Relaxed crystal structures

SrMoO3 (P-1), relaxed in r2SCAN+U:
{"group": "P-1", "cell": {"a": 5.613, "b": 5.619, "c": 5.65, "alpha": 119.43, "beta": 91.23, "gamma": 118.53}, "sites": [["Sr", "2i", 0.2481, 0.4992, 0.7471], ["Mo", "1a", 0, 0, 0], ["Mo", "1f", 0.5, 0, 0.5], ["O", "2i", 0.2063, 0.9777, 0.2713], ["O", "2i", 0.2263, 0.4911, 0.2841], ["O", "2i", 0.3131, 0.0539, 0.8034]]}

GaMoO3 (R-3), relaxed in r2SCAN:
{"group": "R-3", "cell": {"a": 4.919, "c": 14.985}, "sites": [["Mo", "6c", 0, 0, 0.3419], ["Ga", "6c", 0, 0, 0.1498], ["O", "18f", 0.3142, 0.0079, 0.2433]]}

GaMoO3 (C2/m), relaxed in r2SCAN+U:
{"group": "C2/m", "cell": {"a": 12.891, "b": 3.15, "c": 6.029, "beta": 101.29}, "sites": [["Ga", "4i", 0.0881, 0, 0.7991], ["Mo", "4i", 0.3434, 0, 0.6776], ["O", "4i", 0.1564, 0, 0.0936], ["O", "4i", 0.4884, 0, 0.253], ["O", "4i", 0.8276, 0, 0.4212]]}

GaMoO3 (R3c), relaxed in r2SCAN+U:
{"group": "R3c", "cell": {"a": 5.241, "c": 13.845}, "sites": [["Mo", "6a", 0, 0, 0.35], ["Ga", "6a", 0, 0, 0.1401], ["O", "18b", 0.2863, -0.0285, 0.2483]]}
